Relaxed structures: P-4m2 InGaAs2(100) [zincblende (110)] on P2/c ScNbO4(110)

3 cells of InGaAs2(100) on 2 of ScNbO4(110), with [01-1] along [1-10]; the film is strained by +3.0% and +0.1% in the plane and −1.0% along its normal. The learned potential PET-MAD placed the film on the substrate, for up to three pairs of terminations. DFT then relaxed up to 6 Å on each side of the interface, with the rest of the substrate held and the rest of the film rigid, and the same atoms of each slab alone.

The interface (36 As, 18 Ga, 18 In, 20 Nb, 80 O and 20 Sc atoms), relaxed in r2SCAN+rVV10:
192
Lattice="-0.0962 7.4417 0 -10.1778 0 0 0 0 56" pbc="T T F"
O -6.346 0.839 6.626
O -1.257 0.839 6.626
O -5.863 4.289 6.682
O -0.774 4.289 6.682
Sc -6.095 6.288 7.263
Sc -1.007 6.288 7.263
Nb -6.355 2.581 7.358
Nb -1.267 2.581 7.358
O -8.081 2.981 7.751
O -2.992 2.981 7.751
O -9.42 6.882 7.859
O -4.331 6.882 7.859
O -5.469 2.303 8.998
O -0.38 2.303 8.998
O -7.075 5.982 8.993
O -1.986 5.982 8.993
Sc -8.775 3.164 9.625
Sc -3.687 3.164 9.625
Nb -8.751 6.907 9.574
Nb -3.662 6.907 9.574
O -7.917 1.176 9.825
O -2.828 1.176 9.825
O -9.678 4.988 9.86
O -4.59 4.988 9.86
O -5.284 7.287 10.65
O -0.195 7.287 10.65
O -7.025 3.673 10.699
O -1.936 3.673 10.699
Sc -6.198 1.618 10.918
Sc -1.109 1.618 10.918
Nb -6.206 5.343 10.926
Nb -1.117 5.343 10.926
O -7.813 6.351 11.433
O -2.724 6.351 11.433
O -9.569 2.643 11.553
O -4.48 2.643 11.553
O -5.443 5.283 12.639
O -0.355 5.283 12.639
O -7.155 1.581 12.733
O -2.066 1.581 12.733
Nb -8.761 2.604 13.248
Nb -3.672 2.604 13.248
Sc -8.809 6.321 13.251
Sc -3.72 6.321 13.251
O -9.7 0.673 13.505
O -4.611 0.673 13.505
O -7.988 4.303 13.471
O -2.899 4.303 13.471
O -5.278 2.946 14.341
O -0.19 2.946 14.341
O -7.086 6.758 14.375
O -1.998 6.758 14.375
Nb -6.217 1.015 14.598
Nb -1.128 1.015 14.598
Sc -6.265 4.74 14.594
Sc -1.176 4.74 14.594
O -7.823 2.038 15.112
O -2.734 2.038 15.112
O -9.631 5.778 15.207
O -4.542 5.778 15.207
O -5.443 0.959 16.31
O -0.354 0.959 16.31
O -7.251 4.699 16.405
O -2.163 4.699 16.405
Sc -8.809 1.997 16.923
Sc -3.72 1.997 16.923
Nb -8.857 5.722 16.919
Nb -3.769 5.722 16.919
O -8.084 7.421 17.142
O -2.995 7.421 17.142
O -9.796 3.791 17.176
O -4.707 3.791 17.176
O -7.086 2.433 18.047
O -1.998 2.433 18.047
O -5.375 6.064 18.013
O -0.286 6.064 18.013
Sc -6.265 0.416 18.266
Sc -1.176 0.416 18.266
Nb -6.313 4.132 18.269
Nb -1.224 4.132 18.269
O -7.919 5.156 18.784
O -2.83 5.156 18.784
O -9.631 1.454 18.879
O -4.542 1.454 18.879
O -5.532 4.072 19.974
O -0.454 4.07 19.983
O -7.183 0.413 20.111
O -2.148 0.36 20.065
Nb -8.839 1.354 20.588
Nb -3.72 1.373 20.555
Sc -8.901 5.053 20.62
Sc -3.814 5.15 20.575
O -3.015 3.106 20.748
O -8.063 3.053 20.833
O -4.805 6.958 20.78
O -9.855 6.85 20.868
O -0.264 1.694 21.676
O -7.213 5.527 21.736
O -2.144 5.522 21.813
O -5.186 1.809 21.904
Sc -1.304 3.466 21.882
Sc -6.329 3.555 21.936
Nb -6.345 7.181 21.981
Nb -1.273 7.215 22.009
O -7.873 0.745 22.493
O -2.786 0.803 22.457
O -4.721 4.773 22.455
O -9.809 4.349 22.608
O -2.373 3.316 23.607
O -0.503 7.155 23.644
O -5.482 7.31 23.601
O -7.286 3.374 23.708
Sc -4.071 1.385 23.898
Nb -3.758 4.454 24.064
Sc -8.773 0.335 24.231
Nb -8.864 4.088 24.217
O -8.38 5.844 24.471
O -4.815 3.121 24.706
O -9.413 2.094 24.994
O -3.329 5.782 25.268
As -2.622 1.515 26.385
As -6.243 6.822 26.515
Ga -0.196 2.056 26.691
As -9.564 4.36 26.797
Ga -3.748 6.743 26.867
Ga -7.151 4.694 27.253
In -3.484 2.911 28.478
In -6.932 0.592 28.686
As -9.543 0.777 28.679
As -6.111 3.116 28.766
As -2.882 5.498 28.777
In -0.301 5.761 28.798
As -2.669 1.698 30.694
Ga -0.184 1.868 30.744
As -9.464 4.237 30.715
Ga -6.969 4.327 30.775
As -6.115 6.688 30.754
Ga -3.639 6.769 30.76
In -6.921 0.607 32.787
As -9.545 0.676 32.786
In -3.561 3.087 32.787
As -6.185 3.156 32.786
As -2.824 5.637 32.786
In -0.2 5.568 32.787
As -2.655 1.709 34.831
Ga -0.173 1.828 34.831
As -9.472 4.19 34.831
Ga -6.991 4.309 34.831
As -6.112 6.67 34.831
Ga -3.63 6.789 34.831
In -6.921 0.607 36.875
As -9.545 0.676 36.875
In -3.561 3.087 36.875
As -6.185 3.156 36.875
As -2.824 5.637 36.875
In -0.2 5.568 36.875
As -2.655 1.709 38.919
Ga -0.173 1.828 38.92
As -9.472 4.19 38.919
Ga -6.991 4.309 38.92
As -6.112 6.67 38.919
Ga -3.63 6.789 38.92
In -6.921 0.607 40.964
As -9.545 0.676 40.964
In -3.561 3.087 40.964
As -6.185 3.156 40.964
As -2.824 5.637 40.964
In -0.2 5.568 40.964
As -2.655 1.709 43.008
Ga -0.173 1.828 43.008
As -9.472 4.19 43.008
Ga -6.991 4.309 43.008
As -6.112 6.67 43.008
Ga -3.63 6.789 43.008
In -6.928 0.61 45.038
In -3.567 3.091 45.038
In -0.206 5.571 45.038
As -9.561 0.691 45.057
As -6.201 3.171 45.057
As -2.84 5.652 45.057
As -2.656 1.702 47.116
Ga -0.175 1.815 47.148
As -9.473 4.182 47.116
Ga -6.993 4.296 47.148
As -6.113 6.663 47.116
Ga -3.632 6.777 47.148
In -7.168 0.949 48.678
In -3.807 3.43 48.678
In -0.447 5.91 48.678
As -9.673 0.835 49.313
As -6.313 3.316 49.313
As -2.952 5.796 49.313

The strained slab of P-4m2 InGaAs2(100) [zincblende (110)] alone (36 As, 18 Ga and 18 In atoms), relaxed in r2SCAN+rVV10:
72
Lattice="-0.0962 7.4417 0 -10.1778 0 0 0 0 36" pbc="T T F"
As -2.604 1.757 6.536
As -9.423 4.239 6.535
As -6.062 6.717 6.537
Ga -0.286 2.118 7.303
Ga -7.105 4.597 7.303
Ga -3.744 7.079 7.303
In -6.794 0.537 8.729
In -3.433 3.018 8.729
In -0.073 5.498 8.728
As -9.416 0.603 8.908
As -6.055 3.084 8.908
As -2.695 5.564 8.908
As -2.545 1.695 10.863
Ga -0.055 1.802 10.931
As -9.363 4.176 10.862
Ga -6.873 4.282 10.931
As -6.002 6.656 10.863
Ga -3.512 6.763 10.931
As -9.425 0.633 12.944
In -6.8 0.564 12.945
In -3.44 3.044 12.945
As -6.064 3.113 12.944
In -0.079 5.525 12.945
As -2.703 5.594 12.944
As -2.534 1.666 14.989
Ga -0.053 1.785 14.989
As -9.351 4.146 14.989
Ga -6.87 4.265 14.989
As -5.991 6.627 14.989
Ga -3.509 6.746 14.989
As -9.425 0.633 17.033
In -6.8 0.564 17.034
In -3.44 3.044 17.034
As -6.064 3.113 17.033
In -0.079 5.525 17.034
As -2.703 5.594 17.033
As -2.534 1.666 19.078
Ga -0.053 1.785 19.078
As -9.351 4.146 19.078
Ga -6.87 4.265 19.078
As -5.991 6.627 19.078
Ga -3.509 6.746 19.078
As -9.425 0.633 21.122
In -6.8 0.564 21.122
In -3.44 3.044 21.122
As -6.064 3.113 21.122
In -0.079 5.525 21.122
As -2.703 5.594 21.122
As -2.534 1.666 23.166
Ga -0.053 1.785 23.167
As -9.351 4.146 23.166
Ga -6.87 4.265 23.167
As -5.991 6.627 23.166
Ga -3.509 6.746 23.167
As -9.441 0.647 25.215
In -6.807 0.567 25.196
In -3.446 3.047 25.196
As -6.08 3.128 25.215
In -0.086 5.528 25.196
As -2.72 5.608 25.215
As -2.535 1.658 27.274
Ga -0.055 1.772 27.307
As -9.352 4.139 27.274
Ga -6.872 4.253 27.307
As -5.992 6.62 27.274
Ga -3.511 6.733 27.307
In -7.047 0.906 28.836
In -3.687 3.386 28.836
In -0.326 5.867 28.836
As -9.553 0.792 29.471
As -6.192 3.272 29.471
As -2.832 5.753 29.471

The interface (36 As, 18 Ga, 18 In, 20 Nb, 80 O and 20 Sc atoms), relaxed in r2SCAN+rVV10:
192
Lattice="-0.0962 7.4417 0 -10.1778 0 0 0 0 56" pbc="T T F"
O -6.346 0.839 6.545
O -1.257 0.839 6.545
O -5.863 4.289 6.601
O -0.774 4.289 6.601
Sc -6.095 6.288 7.182
Sc -1.007 6.288 7.182
Nb -6.355 2.581 7.277
Nb -1.267 2.581 7.277
O -8.081 2.981 7.67
O -2.992 2.981 7.67
O -9.42 6.882 7.779
O -4.331 6.882 7.779
O -5.469 2.303 8.918
O -0.38 2.303 8.918
O -7.075 5.982 8.912
O -1.986 5.982 8.912
Sc -8.775 3.164 9.544
Sc -3.687 3.164 9.544
Nb -8.751 6.907 9.493
Nb -3.662 6.907 9.493
O -7.917 1.176 9.744
O -2.828 1.176 9.744
O -9.678 4.988 9.779
O -4.59 4.988 9.779
O -7.025 3.673 10.618
O -1.936 3.673 10.618
O -5.284 7.287 10.569
O -0.195 7.287 10.569
Sc -6.198 1.618 10.837
Sc -1.109 1.618 10.837
Nb -6.206 5.343 10.845
Nb -1.117 5.343 10.845
O -7.813 6.351 11.352
O -2.724 6.351 11.352
O -9.569 2.643 11.472
O -4.48 2.643 11.472
O -5.443 5.283 12.558
O -0.355 5.283 12.558
O -7.155 1.581 12.653
O -2.066 1.581 12.653
Nb -8.761 2.604 13.167
Nb -3.672 2.604 13.167
Sc -8.809 6.321 13.171
Sc -3.72 6.321 13.171
O -9.7 0.673 13.424
O -4.611 0.673 13.424
O -7.988 4.303 13.39
O -2.899 4.303 13.39
O -5.278 2.946 14.26
O -0.19 2.946 14.26
O -7.086 6.758 14.294
O -1.998 6.758 14.294
Nb -6.217 1.015 14.517
Nb -1.128 1.015 14.517
Sc -6.265 4.74 14.513
Sc -1.176 4.74 14.513
O -7.823 2.038 15.031
O -2.734 2.038 15.031
O -9.631 5.778 15.126
O -4.542 5.778 15.126
O -5.443 0.959 16.229
O -0.354 0.959 16.229
O -7.251 4.699 16.324
O -2.163 4.699 16.324
Sc -8.809 1.997 16.842
Sc -3.72 1.997 16.842
Nb -8.857 5.722 16.839
Nb -3.769 5.722 16.839
O -9.796 3.791 17.095
O -4.707 3.791 17.095
O -8.084 7.421 17.061
O -2.995 7.421 17.061
O -5.375 6.064 17.932
O -0.286 6.064 17.932
O -7.086 2.433 17.966
O -1.998 2.433 17.966
Sc -6.265 0.416 18.185
Sc -1.176 0.416 18.185
Nb -6.313 4.132 18.189
Nb -1.224 4.132 18.189
O -7.919 5.156 18.703
O -2.83 5.156 18.703
O -9.631 1.454 18.798
O -4.542 1.454 18.798
O -5.541 4.062 19.899
O -0.407 4.078 19.891
O -7.269 0.38 19.974
O -2.143 0.407 20.007
Nb -8.83 1.375 20.5
Nb -3.793 1.411 20.526
Sc -3.825 5.087 20.495
Sc -8.877 5.152 20.529
O -2.932 3.056 20.73
O -4.801 6.888 20.72
O -8.106 3.098 20.752
O -9.892 6.909 20.81
O -5.408 1.763 21.562
O -2.124 5.49 21.624
O -7.164 5.577 21.608
O -0.182 1.693 21.789
Sc -1.147 3.537 21.822
Sc -6.379 3.564 21.834
Nb -1.411 7.21 21.821
Nb -6.345 7.262 21.899
O -2.972 0.726 22.399
O -7.861 0.849 22.386
O -4.593 4.431 22.396
O -9.684 4.624 22.523
O -5.469 7.19 23.494
O -2.052 3.402 23.595
O -0.95 7.236 23.603
O -7.038 3.938 23.749
Sc -9.28 0.753 23.819
Nb -3.692 4.057 23.992
Nb -8.728 4.375 24.164
Sc -3.622 0.214 24.298
O -9.333 2.626 24.479
O -8.676 6.439 24.662
O -4.466 2.561 24.831
O -3.334 5.71 24.774
As -2.044 1.716 26.599
As -5.496 6.973 26.636
In -8.057 6.814 26.76
As -8.996 4.436 26.896
In -4.639 1.994 26.974
In -1.383 4.195 27.043
Ga -1.315 0.8 28.726
As -9.018 0.889 28.653
As -5.703 3.552 28.732
Ga -4.85 5.937 28.733
As -2.368 5.902 28.732
Ga -8.16 3.208 28.805
In -4.766 2.091 30.746
In -8.228 7 30.748
As -2.133 1.948 30.769
As -8.954 4.438 30.797
In -1.404 4.508 30.78
As -5.605 6.983 30.822
Ga -1.334 0.817 32.82
As -9.03 0.937 32.82
Ga -8.151 3.298 32.82
As -5.67 3.417 32.82
Ga -4.79 5.779 32.82
As -2.309 5.898 32.82
In -4.764 2.039 34.864
As -2.14 1.97 34.864
As -8.957 4.45 34.864
In -1.403 4.519 34.864
As -5.596 6.931 34.864
In -8.22 7 34.864
Ga -1.334 0.817 36.908
As -9.03 0.937 36.908
Ga -8.151 3.298 36.908
As -5.67 3.417 36.908
Ga -4.79 5.779 36.908
As -2.309 5.898 36.908
In -4.764 2.039 38.953
As -2.14 1.97 38.952
As -8.957 4.45 38.952
In -1.403 4.519 38.953
As -5.596 6.931 38.952
In -8.22 7 38.953
Ga -1.334 0.817 40.997
As -9.03 0.937 40.997
Ga -8.151 3.298 40.997
As -5.67 3.417 40.997
Ga -4.79 5.779 40.997
As -2.309 5.898 40.997
In -4.764 2.039 43.042
As -2.14 1.97 43.041
As -8.957 4.45 43.041
In -1.403 4.519 43.042
As -5.596 6.931 43.041
In -8.22 7 43.042
Ga -1.328 0.801 45.061
As -9.014 0.907 45.117
Ga -8.145 3.282 45.061
As -5.654 3.388 45.117
Ga -4.785 5.762 45.061
As -2.293 5.868 45.117
As -2.147 1.993 47.087
As -8.964 4.473 47.087
As -5.604 6.954 47.087
In -4.771 2.066 47.261
In -1.41 4.546 47.261
In -8.228 7.027 47.261
Ga -1.109 0.493 48.706
Ga -7.926 2.974 48.706
Ga -4.565 5.455 48.706
As -8.96 0.846 49.459
As -5.6 3.326 49.459
As -2.239 5.807 49.459

The strained slab of P-4m2 InGaAs2(100) [zincblende (110)] alone (36 As, 18 Ga and 18 In atoms), relaxed in r2SCAN+rVV10:
72
Lattice="-0.0962 7.4417 0 -10.1778 0 0 0 0 36" pbc="T T F"
As -1.985 1.796 6.542
As -8.802 4.276 6.542
As -5.442 6.756 6.542
In -4.49 1.681 7.165
In -1.129 4.161 7.165
In -7.947 6.642 7.165
Ga -1.313 0.816 8.697
As -9.004 0.926 8.726
Ga -8.13 3.297 8.697
As -5.643 3.407 8.725
Ga -4.77 5.777 8.697
As -2.283 5.887 8.725
As -2.097 1.934 10.787
In -4.731 2.017 10.798
As -8.914 4.414 10.787
In -1.37 4.497 10.798
As -5.554 6.895 10.787
In -8.187 6.978 10.798
Ga -1.306 0.795 12.834
As -9.002 0.914 12.834
Ga -8.123 3.276 12.834
As -5.641 3.395 12.834
Ga -4.762 5.756 12.834
As -2.281 5.875 12.834
As -2.111 1.947 14.878
In -4.736 2.016 14.878
As -8.929 4.428 14.878
In -1.375 4.497 14.878
As -5.568 6.908 14.878
In -8.192 6.978 14.878
Ga -1.306 0.795 16.923
As -9.002 0.914 16.922
Ga -8.123 3.276 16.923
As -5.641 3.395 16.922
Ga -4.762 5.756 16.923
As -2.281 5.875 16.922
As -2.111 1.947 18.966
In -4.736 2.016 18.967
As -8.929 4.428 18.966
In -1.375 4.497 18.967
As -5.568 6.908 18.966
In -8.192 6.978 18.967
Ga -1.306 0.795 21.011
As -9.002 0.914 21.011
Ga -8.123 3.276 21.011
As -5.641 3.395 21.011
Ga -4.762 5.756 21.011
As -2.281 5.875 21.011
As -2.111 1.947 23.055
In -4.736 2.016 23.056
As -8.929 4.428 23.055
In -1.375 4.497 23.056
As -5.568 6.908 23.055
In -8.192 6.978 23.056
Ga -1.3 0.779 25.075
As -8.986 0.884 25.131
Ga -8.117 3.259 25.075
As -5.626 3.365 25.131
Ga -4.756 5.74 25.075
As -2.265 5.845 25.131
As -2.119 1.97 27.101
As -8.936 4.451 27.101
As -5.576 6.931 27.101
In -4.743 2.043 27.275
In -1.382 4.524 27.275
In -8.2 7.004 27.275
Ga -1.08 0.471 28.72
Ga -7.898 2.952 28.72
Ga -4.537 5.432 28.72
As -8.932 0.823 29.473
As -5.572 3.304 29.473
As -2.211 5.784 29.473
